Relaxed structures: amorphous Ta62Cu38

A learned potential made each cell by melting and quenching, and DFT then relaxed it at 0 K.

A cell of the glass, with its volume free (38 Cu and 62 Ta atoms), relaxed in r2SCAN:
100
Lattice="11.6807 0 0 0 11.6807 0 0 0 11.6807" pbc="T T T"
Ta 8.141 3.925 0.135
Cu 3.021 8.747 0.387
Ta 10.553 8.053 0.547
Cu 6.284 8.583 0.528
Ta 4.409 0.878 0.711
Cu 1.604 4.344 0.698
Ta 6.094 5.692 0.803
Ta 0.049 0.418 0.895
Ta 4.186 3.611 1.214
Cu 3.35 6.022 1.226
Cu 6.477 2.284 1.306
Cu 2.412 10.887 1.37
Cu 8.378 8.796 1.534
Ta 7.003 11.11 1.534
Cu 4.663 10.07 1.636
Ta 8.957 1.427 1.813
Ta 11.051 3.277 1.926
Ta 1.993 1.934 1.984
Ta 9.052 5.829 2.055
Cu 4.627 7.748 2.078
Ta 0.887 8.799 2.164
Ta 0.389 6.066 2.447
Ta 10.108 10.514 2.506
Cu 7.039 4.08 2.719
Cu 6.909 7.538 2.824
Cu 2.447 4.395 3.128
Cu 1.132 11.214 3.332
Cu 6.522 1.454 3.434
Cu 2.767 6.926 3.471
Ta 10.105 7.874 3.511
Ta 4.053 0.207 3.559
Cu 4.331 2.718 3.589
Ta 4.943 5.397 3.56
Ta 3.189 9.369 3.733
Cu 6.047 9.873 3.656
Ta 11.12 1.281 4.107
Ta 9.029 3.239 4.164
Cu 8.211 9.279 4.334
Ta 8.496 0.167 4.419
Cu 0.524 3.63 4.389
Cu 2.22 1.806 4.493
Cu 5.056 7.724 4.533
Ta 7.727 6.015 4.679
Ta 10.513 5.548 4.872
Cu 0.853 8.146 4.929
Cu 1.554 5.805 5.062
Ta 10.772 10.134 5.12
Ta 6.253 3.416 5.215
Cu 6.134 0.722 5.686
Ta 3.438 4.052 5.695
Ta 1.895 10.999 5.754
Ta 4.849 10.258 5.93
Cu 6.808 8.323 5.955
Cu 10.527 3.2 6.345
Cu 1.039 2.026 6.444
Cu 10.193 7.846 6.397
Ta 3.115 8.091 6.394
Ta 8.288 1.744 6.644
Ta 5.666 5.96 6.563
Ta 3.788 1.287 6.678
Cu 0.971 4.37 6.862
Ta 8.133 4.467 6.94
Ta 10.814 0.277 7.016
Ta 8.189 10.314 6.955
Cu 0.983 6.781 7.247
Cu 10.578 5.602 7.405
Ta 0.537 9.357 7.582
Ta 5.382 3.281 7.846
Ta 8.189 7.171 7.987
Ta 3.448 5.72 8.078
Ta 5.369 8.533 8.235
Cu 2.583 3.147 8.254
Ta 3.198 10.551 8.276
Ta 5.987 11.66 8.299
Cu 1.604 0.824 8.411
Cu 11.271 2.49 8.58
Ta 8.924 0.459 9.004
Ta 9.907 9.508 9.082
Cu 7.618 2.787 9.174
Ta 2.43 7.984 9.225
Ta 9.43 4.679 9.367
Ta 0.788 4.856 9.437
Ta 6.432 5.427 9.387
Ta 11.039 7.177 9.474
Ta 4.075 1.505 9.688
Cu 11.472 0.132 9.781
Ta 7.369 9.672 10.026
Ta 3.583 4.613 10.448
Ta 4.741 10.321 10.626
Ta 4.719 7.254 10.679
Ta 0.776 9.59 10.743
Ta 1.383 2.356 10.773
Cu 5.757 3.231 10.826
Cu 2.316 11.623 10.772
Ta 6.971 0.853 10.879
Ta 8.32 6.885 10.919
Ta 10.17 2.257 10.988
Ta 1.358 6.847 11.542
Ta 9.416 10.938 11.537
Ta 10.748 5.21 11.631

A cell of the glass, with its volume free (38 Cu and 62 Ta atoms), relaxed in r2SCAN:
100
Lattice="11.6757 0 0 0 11.6757 0 0 0 11.6757" pbc="T T T"
Ta 6.808 9.577 0.21
Ta 7.662 0.778 0.344
Ta 7.556 3.555 0.446
Cu 5.318 7.54 0.411
Ta 2.89 8.645 0.416
Ta 0.201 9.283 0.362
Ta 4.697 11.554 0.458
Cu 9.366 10.029 0.697
Cu 9.921 2.14 0.8
Ta 7.758 6.354 0.78
Ta 2.756 1.724 1.075
Ta 5.06 5.065 1.28
Ta 0.107 0.355 1.42
Cu 0.48 3.102 1.48
Ta 10.41 7.268 1.513
Ta 1.162 5.847 1.57
Cu 2.215 10.568 1.86
Cu 9.372 0.152 2.193
Cu 4.691 9.413 2.156
Cu 2.921 4.049 2.325
Cu 3.474 6.985 2.335
Ta 5.566 2.308 2.406
Ta 9.92 4.35 2.387
Cu 8.171 8.939 2.528
Ta 6.743 11.268 2.535
Cu 1.18 8.253 2.9
Ta 7.126 4.704 3.039
Ta 6.025 7.43 2.995
Ta 3.996 11.667 3.228
Cu 1.469 1.618 3.274
Ta 10.725 9.765 3.283
Ta 8.265 2.131 3.374
Cu 8.673 6.689 3.376
Cu 0.991 3.908 3.874
Cu 10.849 0.891 3.978
Ta 11.149 6.265 3.986
Ta 4.684 5.128 4.164
Ta 1.271 10.903 4.35
Cu 8.611 11.172 4.349
Ta 3.288 8.837 4.41
Ta 3.72 2.532 4.536
Ta 2.122 6.151 4.489
Ta 5.972 9.725 4.777
Cu 10.675 3.07 4.925
Cu 8.909 4.591 4.888
Ta 6.159 0.808 5.056
Ta 8.809 8.655 5.082
Cu 7.033 6.372 5.163
Ta 6.612 3.422 5.655
Cu 9.129 1.468 5.802
Cu 4.857 7.196 5.789
Ta 0.052 8.17 5.806
Ta 1.353 1.826 5.862
Ta 3.527 11.467 5.918
Cu 9.557 6.455 6.113
Ta 10.756 10.853 6.096
Cu 2.663 4.208 6.212
Ta 0.159 4.849 6.434
Cu 8.022 10.808 6.605
Cu 2.496 7.407 6.668
Cu 4.824 4.788 6.921
Cu 1.674 9.8 6.89
Cu 4.073 9.182 7.122
Ta 4.399 2.045 7.308
Ta 6.594 8.673 7.325
Cu 10.953 2.153 7.441
Ta 9.021 3.869 7.449
Cu 5.707 11.079 7.458
Ta 7.422 1.389 7.622
Ta 7.392 5.999 7.621
Ta 9.288 8.796 7.746
Ta 1.109 0.32 8.121
Cu 9.906 0.171 8.349
Cu 1.789 3 8.258
Ta 4.656 6.838 8.427
Ta 1.99 5.662 8.473
Ta 10.513 6.54 8.463
Cu 3.521 11.154 8.549
Ta 6.449 3.557 8.874
Ta 11.372 9.699 9.1
Ta 11.311 4.167 9.17
Ta 2.231 8.557 9.219
Cu 3.959 4.145 9.291
Ta 7.902 10.565 9.49
Ta 5.908 0.73 9.805
Ta 7.076 7.639 9.848
Ta 8.91 2.2 9.877
Cu 8.51 5.089 9.911
Ta 4.835 9.368 9.881
Ta 3.224 1.652 9.952
Cu 5.943 5.397 10.549
Ta 0.332 1.885 10.62
Ta 0.53 6.802 10.701
Ta 9.587 8.027 10.699
Ta 3.361 6.366 10.846
Ta 1.827 11.06 10.843
Cu 10.326 11.562 10.793
Ta 1.968 4.045 11.096
Cu 4.997 2.845 11.485
Ta 10.507 4.689 11.592

A cell of the glass, with its volume free (38 Cu and 62 Ta atoms), relaxed in r2SCAN:
100
Lattice="11.6844 0 0 0 11.6844 0 0 0 11.6844" pbc="T T T"
Ta 4.819 8.118 0.227
Ta 10.041 1.851 0.259
Cu 5.568 1.558 0.54
Cu 10.631 4.591 0.481
Ta 2.881 10.289 0.529
Ta 0.757 0.533 0.659
Cu 8.251 5.142 0.656
Ta 3.618 3.372 0.934
Cu 11.287 6.941 1.007
Ta 2.139 7.743 1.305
Cu 5.288 10.977 1.399
Cu 3.345 0.981 1.458
Ta 9.95 10.877 1.495
Ta 1.385 5.138 1.831
Ta 7.339 9.548 1.933
Ta 7.78 0.882 2.085
Ta 4.035 5.921 2.053
Ta 6.554 6.726 2.115
Ta 9.103 7.275 2.081
Cu 11.629 2.996 2.159
Cu 8.992 3.311 2.232
Ta 6.151 3.875 2.495
Ta 0.967 10.059 2.698
Cu 10.488 5.16 2.827
Ta 4.477 8.666 3.002
Cu 1.776 1.761 3.108
Cu 3.312 11.241 3.201
Ta 5.271 1.544 3.335
Cu 0.176 7.269 3.264
Ta 10.672 0.952 3.445
Ta 10.114 9.202 3.683
Ta 3.367 3.779 3.803
Ta 7.91 5.152 4.109
Ta 7.877 2.259 4.424
Ta 2.545 7.04 4.409
Ta 7.412 8.179 4.413
Ta 5.616 10.791 4.526
Cu 1.223 0.005 4.64
Cu 10.239 3.446 4.618
Ta 0.857 4.86 4.555
Ta 5.228 6.094 4.569
Ta 8.349 11.104 4.629
Ta 9.987 6.466 5.104
Cu 2.977 9.919 5.087
Ta 3.424 1.348 5.434
Ta 0.568 8.821 5.418
Cu 0.707 2.297 5.499
Cu 10.843 10.982 5.64
Ta 5.697 3.583 5.665
Cu 4.816 8.474 5.681
Cu 9.636 1.401 6.123
Ta 9.511 8.659 6.494
Ta 6.632 0.931 6.586
Ta 2.716 4.15 6.56
Cu 11.183 4.566 6.592
Ta 8.572 3.935 6.74
Cu 3.983 6.535 6.722
Ta 7.243 6.577 6.825
Ta 6.724 9.583 6.848
Cu 1.552 10.959 6.864
Ta 0.816 6.798 7.1
Ta 4.201 11.244 7.379
Ta 2.81 8.772 7.47
Cu 11.037 2.581 7.604
Ta 9.063 10.972 7.65
Cu 1.944 1.598 7.787
Cu 11.392 0.239 7.881
Ta 4.453 2.284 7.929
Ta 9.909 6.283 8.128
Ta 5.058 4.931 8.325
Cu 6.917 3.088 8.516
Cu 2.687 6.052 8.641
Cu 0.669 4.454 8.657
Ta 11.464 8.876 8.682
Cu 6.835 10.992 8.894
Ta 8.96 1.574 9.027
Ta 8.25 8.448 9.048
Ta 5.25 7.579 9.07
Cu 2.727 3.597 9.428
Ta 7.562 5.565 9.568
Ta 1.616 10.934 9.593
Cu 5.895 1.178 9.787
Ta 0.332 1.867 9.841
Ta 9.935 3.989 9.788
Ta 4.478 10.28 9.89
Ta 2.441 8.276 10.157
Ta 10.459 11.167 10.283
Cu 5.076 3.37 10.412
Ta 0.51 6.258 10.475
Ta 3.246 1.237 10.568
Cu 9.713 6.834 10.767
Cu 6.68 9.487 10.834
Ta 3.315 5.691 11.046
Ta 7.525 2.882 11.272
Ta 7.831 11.664 11.256
Cu 1.17 3.675 11.375
Cu 7.393 7.349 11.445
Cu 9.117 9.113 11.504
Cu 5.811 5.353 11.633
Ta 0.184 9.251 11.658

A cell of the glass, with its volume free (38 Cu and 62 Ta atoms), relaxed in r2SCAN:
100
Lattice="11.6779 0 0 0 11.6779 0 0 0 11.6779" pbc="T T T"
Ta 8.448 1.737 0.017
Cu 3.738 7.115 0.077
Ta 4.256 1.01 0.263
Ta 1.494 5.244 0.345
Ta 8.045 4.731 0.382
Cu 3.685 3.656 0.473
Cu 7.556 9.462 0.458
Ta 1.555 1.987 0.895
Cu 8.976 7.25 0.904
Ta 1.669 8.901 0.917
Cu 0.5 11.196 1.111
Ta 6.315 7.248 1.405
Cu 6.339 1.688 1.45
Ta 10.337 9.499 1.546
Cu 10.466 1.13 1.633
Ta 10.623 5.487 1.74
Cu 5.741 10.611 1.752
Ta 3.029 11.179 1.989
Ta 6.017 4.174 2.114
Ta 3.723 5.75 2.249
Ta 4.044 8.55 2.339
Ta 8.181 11.566 2.269
Ta 8.501 2.919 2.655
Ta 3.677 2.278 2.823
Ta 1.497 4.002 2.784
Cu 8.191 8.562 2.756
Ta 1.249 6.923 2.914
Cu 10.901 3.169 3.27
Ta 0.768 0.979 3.389
Ta 8.309 5.867 3.354
Ta 1.102 9.718 3.514
Cu 10.379 7.712 3.565
Ta 5.585 0.791 3.735
Ta 5.781 6.633 4.098
Cu 4.192 4.349 4.331
Ta 6.765 10.048 4.268
Ta 9.755 10.354 4.253
Cu 9.879 1.306 4.426
Cu 11.147 5.432 4.381
Cu 4.317 9.821 4.5
Ta 2.977 0.182 4.822
Ta 6.702 3.705 4.751
Ta 3.247 7.54 4.889
Cu 2.388 2.662 5.078
Cu 9.299 4.023 5.176
Cu 8.078 8.115 5.181
Ta 1.974 5.225 5.274
Ta 7.59 0.954 5.516
Ta 0.465 7.852 5.649
Ta -0.001 2.672 5.842
Ta 0.344 11.333 5.792
Cu 9.759 6.776 6.045
Ta 4.747 2.16 6.089
Cu 2.519 9.657 6.193
Ta 7.263 5.827 6.327
Ta 5.591 8.246 6.647
Cu 10.256 9.268 6.672
Ta 5.312 11.17 6.677
Ta 4.623 5.171 6.836
Ta 7.913 10.198 6.835
Cu 9.837 0.261 6.931
Cu 9.269 2.556 7.095
Ta 11.523 5.278 7.053
Cu 6.841 3.232 7.393
Ta 2.577 0.597 7.512
Ta 2.137 3.747 7.61
Ta 2.369 6.938 7.614
Cu 9.137 4.945 7.739
Ta 8.183 7.663 8.103
Ta 0.786 9.9 8.175
Cu 0.232 1.013 8.277
Ta 7.272 0.848 8.548
Cu 4.499 2.924 8.504
Ta 3.656 9.638 8.511
Ta 11.1 7.671 8.664
Cu 11.137 3.224 8.759
Cu 9.676 10.243 8.866
Ta 6.69 5.234 9.126
Ta 6.532 9.758 9.246
Cu 9.738 1.011 9.307
Ta 4.926 7.358 9.276
Ta 4.639 0.399 9.374
Ta 8.616 3.309 9.58
Ta 0.696 5.343 9.615
Ta 3.5 5.08 9.756
Ta 2.128 2.517 10.047
Ta 1.992 8.037 10.093
Ta 9.609 5.903 10.227
Ta 5.946 2.893 10.611
Cu 9.319 8.584 10.583
Ta 2.15 11.209 10.56
Cu 7.209 7.323 10.684
Cu 11.504 9.753 10.695
Cu 11.485 0.858 10.844
Cu 6.621 11.618 11.204
Ta 4.497 9.625 11.315
Cu 9.323 11.029 11.253
Cu 5.444 5.386 11.501
Cu 11.401 7.353 11.604
Ta 10.792 3.393 11.672

A cell of the glass, with its volume free (38 Cu and 62 Ta atoms), relaxed in r2SCAN:
100
Lattice="11.6718 0 0 0 11.6718 0 0 0 11.6718" pbc="T T T"
Ta 5.888 3.272 0.087
Ta 3.636 7.22 0.058
Cu 10.173 2.457 0.279
Cu 8.391 4.153 0.265
Ta 9.101 11.602 0.319
Cu 8.155 7.846 0.417
Ta 0.549 0.75 0.706
Ta 6.286 6.036 0.685
Ta 1.781 9.552 0.913
Ta 0.82 6.731 1.033
Cu 9.611 5.949 1.127
Ta 0.484 3.954 1.453
Ta 3.657 4.662 1.528
Cu 10.304 8.116 1.535
Ta 3.547 11.511 1.542
Ta 5.554 8.807 1.612
Cu 6.55 11.314 1.552
Ta 7.834 1.912 1.774
Cu 8.083 9.502 2.078
Ta 10.749 10.467 2.054
Ta 4.906 2.077 2.287
Cu 9.513 3.968 2.514
Cu 2.748 7.48 2.483
Ta 10.635 1.554 2.805
Ta 6.614 4.334 2.769
Ta 2.114 2.457 2.878
Ta 7.997 6.813 3.028
Cu 0.553 8.644 3.196
Ta 1.344 11.34 3.17
Ta 4.957 6.664 3.341
Ta 10.905 6.227 3.501
Ta 1.918 5.241 3.732
Ta 8.507 11.492 3.657
Cu 9.664 8.899 3.849
Ta 3.69 9.452 3.838
Ta 5.727 11.489 3.918
Cu 11.571 3.634 4.26
Ta 4.414 3.875 4.518
Ta 3.298 0.792 4.619
Ta 7.051 2.297 4.587
Ta 6.828 8.937 4.598
Cu 10.974 11.012 4.709
Cu 1.82 7.505 4.766
Cu 0.578 1.411 5.111
Ta 9.139 4.313 5.062
Cu 9.657 1.658 5.229
Ta 6.678 5.775 5.406
Ta 9.131 7.129 5.645
Cu 1.597 10.383 5.582
Cu 11.482 8.47 5.681
Cu 3.308 5.968 5.934
Ta 2.151 3.34 6
Cu 4.991 7.689 6.038
Ta 11.592 5.674 6.161
Ta 9.305 9.927 6.305
Ta 4.678 10.294 6.365
Ta 7.177 11.568 6.36
Cu 2.801 8.575 6.501
Ta 4.661 1.581 6.679
Cu 10.756 0.402 6.94
Ta 6.644 3.459 7.061
Ta 1.849 0.668 7.323
Ta 11.464 3.104 7.393
Cu 4.273 4.291 7.432
Ta 7.286 8.309 7.426
Cu 1.143 7.476 7.636
Ta 8.866 2.141 7.66
Ta 8.896 5.268 7.681
Cu 5.934 6.061 7.917
Cu 2.109 5.336 8.019
Ta 0.275 10.101 8.069
Ta 10.235 7.938 8.192
Cu 3.002 9.963 8.411
Cu 6.546 1.034 8.577
Ta 3.875 7.465 8.708
Ta 2.452 2.835 8.835
Cu 11.429 5.57 8.849
Ta 5.886 10.212 8.846
Ta 8.808 10.998 8.875
Cu 4.009 0.46 8.967
Cu 5.024 2.638 9.31
Ta 11.009 0.974 9.482
Cu 9.839 3.585 9.608
Ta 7.108 4.445 9.647
Ta 1.473 8.326 10.043
Cu 8.618 8.744 9.957
Ta 4.43 5.016 10.137
Ta 6.229 7.59 10.163
Ta 1.844 11.427 10.243
Cu 8.768 6.246 10.262
Ta 8.067 1.818 10.426
Cu 0.531 2.907 10.585
Ta 1.812 5.178 10.666
Cu 10.751 7.385 10.84
Ta 4.094 9.738 10.832
Ta 11.014 9.983 10.783
Cu 10.87 4.946 11.126
Ta 5.477 0.591 11.156
Cu 6.997 10.029 11.24
Ta 2.997 2.375 11.612

A cell of the glass, with its volume free (38 Cu and 62 Ta atoms), relaxed in r2SCAN:
100
Lattice="11.6801 0 0 0 11.6801 0 0 0 11.6801" pbc="T T T"
Ta 4.492 1.988 0.046
Ta 9.004 0.301 0.204
Ta 11.296 2.799 0.25
Cu 3.88 8.923 0.498
Ta 6.104 11.044 0.512
Cu 9.167 4.56 0.669
Ta 7.194 2.518 0.846
Cu 1.737 7.466 0.774
Cu 0.123 5.329 0.895
Ta 2.611 4.215 1.112
Ta 0.07 0.346 1.333
Ta 7.975 9.027 1.317
Ta 7.151 6.278 1.386
Ta 3.077 11.21 1.351
Ta 10.391 7.37 1.493
Cu 0.435 9.192 1.923
Ta 4.165 6.674 1.969
Ta 5.249 3.845 2.414
Cu 10.057 10.257 2.409
Ta 9.6 2.261 2.534
Ta 5.183 0.78 2.63
Ta 2.613 1.861 2.63
Cu 2.675 8.908 2.631
Ta 7.875 11.631 2.671
Cu 7.833 4.37 2.881
Cu 10.218 5.005 2.862
Ta 5.547 9.355 2.851
Ta 0.483 3.437 3.041
Ta 1.25 6.46 3.08
Cu 1.173 10.841 3.417
Cu 8.774 6.771 3.543
Cu 7.069 2.203 3.799
Cu 10.956 8.151 3.936
Cu 11.302 1.003 4.007
Ta 3.249 4.803 3.974
Ta 6.164 6.709 4.012
Ta 8.153 9.216 4.167
Ta 3.607 10.764 4.388
Cu 4.656 2.423 4.542
Ta 3.433 7.737 4.715
Cu 10.559 10.49 4.724
Cu 6.094 4.283 4.937
Ta 6.354 11.475 5.015
Ta 8.744 3.679 5.162
Cu 1.537 0.496 5.34
Cu 2.306 2.671 5.259
Cu 0.996 4.686 5.315
Ta 10.345 5.78 5.473
Ta 8.896 0.925 5.576
Cu 0.911 7.084 5.616
Ta 1.364 9.588 5.814
Cu 8.217 7.343 5.912
Ta 5.778 8.91 5.892
Cu 4.04 1.011 6.188
Ta 11.251 2.644 6.153
Cu 10.551 8.476 6.28
Cu 4.978 6.457 6.379
Cu 2.682 5.78 6.617
Ta 6.696 2.224 6.79
Ta 8.569 9.973 6.857
Ta 4.424 3.911 6.962
Cu 3.751 10.48 7.148
Ta 11.211 11.401 7.1
Ta 7.139 5.257 7.163
Cu 3.138 8.057 7.388
Cu 1.951 3.534 7.493
Ta 0.078 5.113 7.845
Ta 6.284 11.194 7.765
Ta 1.801 1.035 7.873
Ta 9.12 3.629 7.925
Cu 0.634 7.774 7.879
Ta 9.654 6.667 8.18
Ta 9.003 0.717 8.435
Ta 7.261 7.901 8.401
Ta 4.309 1.454 8.696
Cu 4.987 8.942 8.708
Ta 1.608 10.096 8.7
Cu 2.214 6.161 8.892
Ta 11.427 2.565 9.029
Ta 4.94 6.114 8.966
Ta 10.373 9.341 8.966
Ta 6.127 3.476 9.27
Ta 3.245 3.761 9.782
Cu 3.013 8.246 9.99
Ta 11.197 0.082 10.099
Ta 6.76 1.002 10.064
Ta 7.61 5.42 10.117
Ta 7.807 10.06 10.081
Cu 10.3 4.917 10.222
Ta 4.049 10.847 10.272
Ta 0.152 7.162 10.401
Cu 8.917 2.758 10.452
Cu 0.999 4.573 10.47
Ta 8.998 7.521 10.832
Ta 1.971 1.245 10.852
Cu 3.123 6.176 11.087
Ta 5.981 7.858 11.127
Ta 1.371 9.922 11.317
Ta 5.249 4.879 11.555
Cu 10.371 9.672 11.677
